Relaxed structures: P63/mmc Zr(0001) on Fd-3m MgCu2(111)

7 cells of Zr(0001) on 3 of MgCu2(111), with [1-540] along [1-21]; the film is strained by −0.7% and −0.7% in the plane and +0.5% along its normal. The learned potential PET-MAD placed the film on the substrate, for up to three pairs of terminations. DFT then relaxed up to 6 Å on each side of the interface, with the rest of the substrate held and the rest of the film rigid, and the same atoms of each slab alone.

The interface (Cu36Mg18Zr35), relaxed in r2SCAN+rVV10:
89
Lattice="0 8.4994 0 -7.3607 -4.2497 0 0 0 35.84" pbc="T T F"
Mg -4.91 0 6.541
Mg -0.003 0 6.541
Mg -2.457 4.249 6.541
Cu -2.455 -1.415 6.958
Cu -4.908 2.834 6.958
Cu -0.001 2.834 6.958
Mg -4.909 -2.834 7.472
Mg -2.455 1.415 7.472
Mg -0.002 5.665 7.472
Cu -3.682 -0.712 8.949
Cu -6.136 3.538 8.949
Cu -1.228 3.538 8.949
Cu -6.136 -0.708 8.951
Cu -1.229 -0.708 8.951
Cu -4.909 1.418 8.95
Cu -0.002 1.418 8.95
Cu -3.683 3.542 8.951
Cu -2.455 5.667 8.95
Mg -4.908 -2.834 10.468
Mg -2.454 1.416 10.468
Mg -0.001 5.665 10.468
Cu -4.908 -0.001 10.94
Cu -0.001 -0.001 10.94
Cu -2.454 4.249 10.94
Mg -2.454 -1.417 11.423
Mg -4.907 2.833 11.423
Mg 0 2.833 11.423
Cu -4.915 -1.411 12.931
Cu -6.135 0.715 12.941
Cu -3.694 0.711 12.938
Cu -7.358 2.844 12.939
Cu -2.454 2.839 12.93
Cu -6.133 4.953 12.921
Cu -3.663 4.958 12.914
Cu -1.23 4.969 12.939
Cu -1.231 0.706 12.953
Mg -0.034 2.839 14.349
Mg -2.445 7.08 14.428
Mg -4.885 2.849 14.452
Cu -7.348 1.443 14.931
Cu -2.502 1.446 14.92
Cu -4.842 5.606 14.865
Mg -4.941 0.097 15.557
Mg -7.293 4.196 15.57
Mg -2.493 4.218 15.676
Cu -6.128 -2.012 16.632
Cu -3.745 -1.972 16.839
Cu -2.413 -0.011 16.844
Cu -1.093 1.972 16.803
Cu -0.102 4.161 16.817
Cu -1.275 6.318 16.93
Cu -6.162 2.134 17.032
Cu -3.684 2.139 17.028
Cu -4.905 4.355 17.024
Zr -4.079 0.049 19
Zr -0.749 8.034 19.002
Zr -2.902 5.501 19.095
Zr -6.075 -2.364 19.171
Zr -7.146 0.726 19.234
Zr -1.904 2.53 19.168
Zr -5.01 3.064 19.355
Zr -4.326 -1.745 21.627
Zr -2.289 0.704 21.578
Zr -1.18 6.242 21.626
Zr -5.366 1.236 21.725
Zr -0.14 3.123 21.694
Zr -3.223 3.801 21.709
Zr -6.517 4.367 21.692
Zr -6.084 -2.327 24.287
Zr -3.981 0.101 24.287
Zr -7.136 0.708 24.287
Zr -1.878 2.529 24.287
Zr -5.033 3.136 24.287
Zr -2.93 5.565 24.287
Zr -0.827 7.993 24.287
Zr -4.335 -1.726 26.902
Zr -2.232 0.702 26.902
Zr -5.386 1.31 26.902
Zr -0.129 3.131 26.902
Zr -3.283 3.738 26.902
Zr -6.438 4.345 26.902
Zr -1.18 6.166 26.902
Zr -6.099 -2.333 29.338
Zr -3.996 0.095 29.338
Zr -7.151 0.702 29.338
Zr -1.893 2.524 29.338
Zr -5.048 3.131 29.338
Zr -2.945 5.559 29.338
Zr -0.842 7.988 29.338

The strained slab of P63/mmc Zr(0001) alone (Zr35), relaxed in r2SCAN+rVV10:
35
Lattice="0 8.4994 0 -7.3607 -4.2497 0 0 0 24" pbc="T T F"
Zr -6.063 -2.404 6.935
Zr -3.96 0.024 6.933
Zr -7.115 0.632 6.934
Zr -1.857 2.453 6.932
Zr -5.011 3.058 6.934
Zr -2.908 5.49 6.934
Zr -0.807 7.917 6.933
Zr -4.343 -1.724 9.356
Zr -2.24 0.704 9.356
Zr -5.394 1.31 9.355
Zr -0.138 3.132 9.356
Zr -3.292 3.739 9.355
Zr -6.446 4.345 9.357
Zr -1.188 6.169 9.357
Zr -6.071 -2.336 12.001
Zr -3.968 0.092 12.001
Zr -7.123 0.699 12.001
Zr -1.865 2.521 12.001
Zr -5.019 3.128 12.001
Zr -2.917 5.556 12.001
Zr -0.813 7.985 12.001
Zr -4.322 -1.735 14.616
Zr -2.219 0.694 14.616
Zr -5.373 1.301 14.616
Zr -0.116 3.122 14.616
Zr -3.27 3.729 14.616
Zr -6.425 4.336 14.616
Zr -1.167 6.158 14.616
Zr -6.086 -2.342 17.052
Zr -3.983 0.087 17.052
Zr -7.138 0.694 17.052
Zr -1.88 2.515 17.052
Zr -5.035 3.122 17.052
Zr -2.932 5.551 17.052
Zr -0.829 7.979 17.052

The interface (Cu36Mg18Zr35), relaxed in r2SCAN+rVV10:
89
Lattice="0 8.4994 0 -7.3607 -4.2497 0 0 0 35.84" pbc="T T F"
Cu -6.118 -2.136 6.606
Cu -3.7 -2.135 6.606
Cu -2.456 0.022 6.605
Cu -6.153 2.115 6.606
Cu -3.665 2.114 6.606
Cu -1.246 2.115 6.606
Cu -4.91 4.271 6.605
Cu -0.002 4.271 6.605
Cu -1.211 6.364 6.606
Mg -4.908 -0.001 7.896
Mg -0.001 -0.001 7.896
Mg -2.455 4.248 7.896
Cu -2.454 -1.416 8.519
Cu -4.908 2.834 8.519
Cu -0.001 2.834 8.519
Mg -2.453 1.415 9.02
Mg -4.907 5.664 9.02
Mg 0 5.664 9.02
Cu -6.13 -0.705 10.487
Cu -3.682 -0.707 10.488
Cu -1.223 -0.705 10.487
Cu -4.907 1.415 10.488
Cu 0 1.415 10.488
Cu -6.136 3.543 10.488
Cu -3.677 3.544 10.487
Cu -1.228 3.543 10.488
Cu -2.453 5.664 10.488
Mg -2.445 1.396 11.984
Mg -4.889 5.675 11.984
Mg -0.012 5.67 11.986
Cu -7.357 -4.23 12.485
Cu -4.915 -0.028 12.49
Cu -2.415 4.234 12.491
Mg -4.897 2.827 12.909
Mg -7.349 -1.424 13.006
Mg -2.451 7.075 13.049
Cu -4.891 -1.449 14.524
Cu -6.169 0.715 14.454
Cu -3.673 0.682 14.461
Cu -1.242 0.7 14.517
Cu -2.432 2.783 14.458
Cu -6.09 4.975 14.46
Cu -3.655 4.955 14.458
Cu -1.203 4.976 14.52
Cu -0.005 7.085 14.456
Mg -4.898 2.828 15.773
Mg -7.355 -1.422 16.018
Mg -2.451 7.076 16.195
Mg -7.238 -4.164 16.701
Mg -5.043 0.051 16.699
Cu -2.593 1.298 16.667
Mg -2.426 4.091 16.71
Cu -4.713 5.565 16.681
Cu -0.001 5.842 16.66
Zr -4.895 2.825 18.901
Zr -5.936 -2.548 19.072
Zr -7.103 0.374 19.071
Zr -1.692 2.143 19.078
Zr -3.763 -0.2 19.244
Zr -0.73 7.582 19.244
Zr -2.872 5.335 19.261
Zr -5.312 1.088 21.568
Zr -0.014 2.82 21.634
Zr -3.196 3.355 21.586
Zr -6.227 4.056 21.557
Zr -4.269 -1.984 21.707
Zr -2.071 0.396 21.712
Zr -1.077 5.825 21.711
Zr -5.979 -2.625 24.254
Zr -3.876 -0.197 24.254
Zr -7.031 0.411 24.254
Zr -1.773 2.232 24.254
Zr -4.928 2.839 24.254
Zr -2.825 5.267 24.254
Zr -0.722 7.696 24.254
Zr -4.23 -2.023 26.869
Zr -2.127 0.405 26.869
Zr -5.282 1.012 26.869
Zr -0.024 2.833 26.869
Zr -3.178 3.44 26.869
Zr -6.333 4.048 26.869
Zr -1.075 5.869 26.869
Zr -5.995 -2.631 29.306
Zr -3.891 -0.202 29.306
Zr -7.046 0.405 29.306
Zr -1.788 2.226 29.306
Zr -4.943 2.833 29.306
Zr -2.84 5.262 29.306
Zr -0.737 7.69 29.306

The interface (Cu36Mg18Zr35), relaxed in r2SCAN+rVV10:
89
Lattice="0 8.4994 0 -7.3607 -4.2497 0 0 0 36" pbc="T T F"
Cu -2.454 -1.415 6.514
Cu -4.907 2.834 6.514
Cu 0 2.834 6.514
Mg -2.454 1.415 6.993
Mg -4.908 5.665 6.993
Mg -0.001 5.665 6.993
Cu -6.134 -0.709 8.439
Cu -3.683 -0.705 8.436
Cu -1.227 -0.709 8.439
Cu -4.913 1.416 8.437
Cu -0.006 1.416 8.437
Cu -6.136 3.545 8.436
Cu -3.681 3.541 8.439
Cu -1.229 3.545 8.436
Cu -2.459 5.666 8.437
Mg -2.454 1.413 9.956
Mg -4.908 5.663 9.956
Mg 0 5.663 9.956
Cu -4.907 0.001 10.415
Cu 0 0.001 10.415
Cu -2.454 4.25 10.415
Mg -7.36 -1.42 10.929
Mg -4.906 2.83 10.929
Mg -2.453 7.079 10.929
Cu -4.912 -1.424 12.415
Cu -6.139 0.713 12.414
Cu -3.672 0.716 12.414
Cu -1.228 0.711 12.408
Cu -2.446 2.831 12.419
Cu -6.124 4.955 12.412
Cu -3.679 4.957 12.413
Cu -1.226 4.961 12.417
Cu 0 7.075 12.411
Mg -7.35 -1.408 13.935
Mg -2.46 -1.409 13.925
Mg -4.901 2.82 13.929
Cu -4.889 5.656 14.45
Cu -2.439 1.43 14.454
Cu -0.009 5.659 14.452
Mg -4.899 0.002 14.78
Mg -7.354 4.244 14.768
Mg -2.442 4.251 14.823
Cu -1.18 2.16 16.448
Cu -4.88 4.194 16.432
Cu -1.276 6.388 16.449
Cu -6.107 -2.131 16.484
Cu -7.355 0.008 16.535
Cu -2.454 0.018 16.492
Cu -6.145 2.115 16.485
Cu -3.673 2.12 16.524
Cu -3.67 6.37 16.518
Mg -7.359 -4.248 17.523
Mg -4.899 -0.001 17.55
Mg -2.443 4.233 17.638
Zr -2.193 1.779 19.122
Zr -4.702 5.279 19.08
Zr -0.476 5.719 19.12
Zr -6.886 -1.281 19.205
Zr -2.8 -1.049 19.248
Zr -5.057 2.388 19.178
Zr -7.313 4.249 20.222
Zr -2.452 4.286 21.231
Zr -4.66 -1.865 21.93
Zr -6.597 0.744 21.892
Zr -3.417 1.127 21.931
Zr -0.401 2.095 22.057
Zr -5.33 3.561 22.074
Zr -1.573 7.133 22.08
Zr -6.271 -1.234 24.508
Zr -3.116 -0.627 24.508
Zr -5.22 1.802 24.508
Zr -2.065 2.409 24.508
Zr -7.323 4.23 24.508
Zr -4.168 4.837 24.508
Zr -1.014 5.444 24.508
Zr -4.512 -1.841 27.123
Zr -6.615 0.587 27.123
Zr -3.461 1.194 27.123
Zr -0.306 1.802 27.123
Zr -5.564 3.623 27.123
Zr -2.409 4.23 27.123
Zr -1.357 7.266 27.123
Zr -6.259 -1.223 29.56
Zr -3.104 -0.616 29.56
Zr -5.207 1.812 29.56
Zr -2.053 2.419 29.56
Zr -7.31 4.24 29.56
Zr -4.155 4.848 29.56
Zr -1.001 5.455 29.56
